Relaxed structures: Pm-3m BaMoO3(110) on R-3m Bi(0001)

4 cells of BaMoO3(110) on 5 of Bi(0001), with [001] along [10-10]; the film is strained by −0.8% and −2.8% in the plane and +1.5% along its normal. The learned potential PET-MAD placed the film on the substrate, for up to three pairs of terminations. DFT then relaxed up to 6 Å on each side of the interface, with the rest of the substrate held and the rest of the film rigid, and the same atoms of each slab alone.

The interface (20 Ba, 30 Bi, 20 Mo and 60 O atoms), relaxed in r2SCAN+rVV10:
130
Lattice="0 7.8353 0 -11.3092 -3.9176 0 0 0 40.32" pbc="T T F"
Bi -6.792 -1.302 6.998
Bi -9.053 2.616 6.998
Bi -4.53 2.616 6.998
Bi -0.006 2.616 6.998
Bi -2.268 6.534 6.998
Bi -9.055 0.007 8.599
Bi -4.531 0.007 8.599
Bi -0.007 0.007 8.599
Bi -6.793 3.924 8.599
Bi -2.269 3.924 8.599
Bi -9.05 -2.613 11.145
Bi -6.788 1.305 11.145
Bi -2.265 1.305 11.145
Bi -4.527 5.223 11.145
Bi -0.003 5.223 11.145
Bi -9.042 2.603 12.741
Bi -4.528 2.604 12.745
Bi -2.267 6.526 12.748
Bi -6.795 -1.312 12.766
Bi -0.004 2.608 12.757
Bi -6.774 3.844 15.149
Bi -4.509 0.007 15.233
Bi -11.293 3.86 15.169
Bi -2.259 3.923 15.154
Bi -9.058 0.056 15.284
Bi -9.012 -2.635 16.709
Bi -2.17 1.309 16.756
Bi -4.556 5.197 16.754
Bi -6.744 1.285 16.911
Bi -0.103 5.229 16.89
O -9.94 -0.765 19.123
O -4.269 -0.747 19.14
O -9.915 3.111 19.135
O -4.281 3.092 19.116
Ba -2.763 5.081 20.216
Ba -8.432 -2.749 20.306
Ba -8.434 1.165 20.268
Ba -2.788 1.169 20.327
Mo -11.186 -0.794 20.408
Mo -5.531 -0.784 20.412
O -0.01 1.168 20.415
Mo -11.184 3.128 20.406
Mo -5.532 3.122 20.403
O -5.659 5.087 20.39
O -5.661 1.169 20.475
O -0.001 5.086 20.457
O -7.107 -0.797 21.813
O -7.107 3.137 21.81
O -1.453 3.131 21.812
O -1.455 7.043 21.806
O -9.975 -0.798 21.979
O -4.323 -0.804 21.983
O -9.976 3.145 21.979
O -4.318 3.152 21.97
O -8.482 -2.745 23.295
Mo -8.466 -0.786 23.285
Mo -2.811 -0.79 23.282
O -8.482 1.173 23.282
Ba -5.664 1.175 23.303
O -2.832 1.173 23.284
Ba -0.012 1.173 23.305
Mo -8.466 3.132 23.284
Mo -2.812 3.136 23.282
Ba -5.664 5.089 23.301
O -2.824 5.09 23.29
Ba -0.01 5.091 23.297
O -7.08 -0.782 24.733
O -7.079 3.133 24.732
O -1.426 3.134 24.732
O -1.425 7.053 24.731
O -9.911 -0.783 24.779
O -4.255 -0.785 24.779
O -9.91 3.131 24.779
O -4.257 3.133 24.777
Ba -8.524 -2.743 26.191
Mo -5.697 -0.784 26.19
Ba -8.524 1.175 26.191
O -5.694 1.174 26.189
Ba -2.869 1.175 26.191
O -0.039 1.174 26.189
Mo -5.697 3.133 26.19
Mo -0.043 3.134 26.19
O -5.694 5.092 26.189
Ba -2.869 5.092 26.191
O -0.039 5.092 26.189
Mo -0.043 7.051 26.19
O -9.941 -0.78 27.638
O -7.109 -0.788 27.637
O -4.286 -0.78 27.638
O -9.941 3.138 27.638
O -7.109 3.13 27.637
O -4.286 3.138 27.638
O -1.454 3.13 27.637
O -1.454 7.048 27.637
O -8.52 -2.744 29.101
Mo -8.518 -0.784 29.09
Mo -2.863 -0.784 29.09
O -8.52 1.174 29.101
Ba -5.72 1.172 29.075
O -2.866 1.174 29.101
Ba -0.065 1.172 29.075
Mo -8.518 3.133 29.09
Mo -2.863 3.133 29.09
Ba -5.72 5.089 29.075
O -2.866 5.092 29.101
Ba -0.065 5.09 29.075
O -9.991 -0.788 30.458
O -4.337 -0.788 30.458
O -9.991 3.129 30.458
O -4.337 3.129 30.458
O -7.141 -0.784 30.564
O -7.141 3.134 30.564
O -1.487 3.134 30.564
O -1.487 7.051 30.564
O -5.686 1.174 31.95
O -0.031 1.174 31.95
O -5.686 5.092 31.95
O -0.031 5.092 31.95
Mo -11.174 -0.783 31.994
Mo -5.519 -0.783 31.994
Mo -11.174 3.134 31.994
Mo -5.519 3.134 31.994
Ba -8.44 -2.745 32.073
Ba -8.44 1.172 32.073
Ba -2.785 1.172 32.073
Ba -2.785 5.09 32.073
O -9.984 -0.786 33.315
O -4.329 -0.786 33.315
O -9.984 3.132 33.315
O -4.329 3.132 33.315

The strained slab of Pm-3m BaMoO3(110) alone (20 Ba, 20 Mo and 60 O atoms), relaxed in r2SCAN+rVV10:
100
Lattice="0 7.8353 0 -11.3092 -3.9176 0 0 0 28" pbc="T T F"
O -9.9 -0.777 6.923
O -4.245 -0.777 6.923
O -9.9 3.141 6.923
O -4.245 3.141 6.923
Ba -8.411 -2.736 8.087
Ba -8.411 1.182 8.087
Ba -2.756 1.182 8.087
Ba -2.756 5.1 8.087
O -11.295 -2.736 8.22
Mo -11.153 -0.775 8.207
Mo -5.498 -0.775 8.207
O -11.295 1.182 8.22
O -5.64 1.182 8.22
Mo -11.153 3.142 8.207
Mo -5.498 3.142 8.207
O -5.64 5.1 8.22
O -7.081 -0.777 9.617
O -7.081 3.141 9.617
O -1.426 3.141 9.617
O -1.426 7.059 9.617
O -9.95 -0.774 9.786
O -4.296 -0.774 9.786
O -9.95 3.143 9.786
O -4.296 3.144 9.786
Ba -11.293 -2.733 11.109
O -8.454 -2.733 11.085
Mo -8.438 -0.775 11.086
Mo -2.783 -0.775 11.086
Ba -11.293 1.184 11.109
O -8.454 1.184 11.085
Ba -5.638 1.184 11.109
O -2.799 1.184 11.085
Mo -8.438 3.143 11.086
Mo -2.783 3.143 11.086
Ba -5.638 5.102 11.109
O -2.799 5.102 11.085
O -7.053 -0.772 12.538
O -7.053 3.145 12.538
O -1.398 3.145 12.538
O -1.398 7.063 12.538
O -9.882 -0.774 12.585
O -4.228 -0.774 12.585
O -9.882 3.144 12.585
O -4.228 3.144 12.585
Ba -8.494 -2.732 13.998
Mo -5.667 -0.774 13.997
Ba -8.494 1.185 13.998
O -5.664 1.185 13.996
Ba -2.84 1.185 13.998
O -0.01 1.185 13.996
Mo -5.667 3.144 13.997
Mo -0.013 3.144 13.997
O -5.664 5.102 13.996
Ba -2.84 5.103 13.998
O -0.01 5.103 13.996
Mo -0.013 7.062 13.997
O -9.911 -0.769 15.445
O -7.079 -0.777 15.444
O -4.256 -0.769 15.445
O -9.911 3.149 15.445
O -7.079 3.14 15.444
O -4.256 3.149 15.445
O -1.424 3.14 15.444
O -1.424 7.058 15.444
O -8.49 -2.733 16.908
Mo -8.488 -0.774 16.897
Mo -2.833 -0.774 16.897
O -8.49 1.185 16.908
Ba -5.69 1.182 16.882
O -2.836 1.185 16.908
Ba -0.035 1.183 16.882
Mo -8.488 3.144 16.897
Mo -2.833 3.144 16.897
Ba -5.69 5.1 16.882
O -2.836 5.102 16.908
Ba -0.035 5.1 16.882
O -9.961 -0.778 18.265
O -4.307 -0.778 18.265
O -9.961 3.14 18.265
O -4.307 3.14 18.265
O -7.112 -0.773 18.372
O -7.112 3.144 18.372
O -1.457 3.144 18.372
O -1.457 7.062 18.372
Mo -11.144 -0.773 19.801
Mo -5.489 -0.773 19.801
O -5.656 1.185 19.757
O -0.001 1.185 19.757
Mo -11.144 3.145 19.801
Mo -5.489 3.145 19.801
O -5.656 5.103 19.757
O -0.001 5.103 19.757
Ba -8.41 -2.735 19.88
Ba -8.41 1.183 19.88
Ba -2.755 1.183 19.88
Ba -2.755 5.101 19.88
O -9.954 -0.775 21.122
O -4.299 -0.775 21.122
O -9.954 3.142 21.122
O -4.299 3.142 21.122
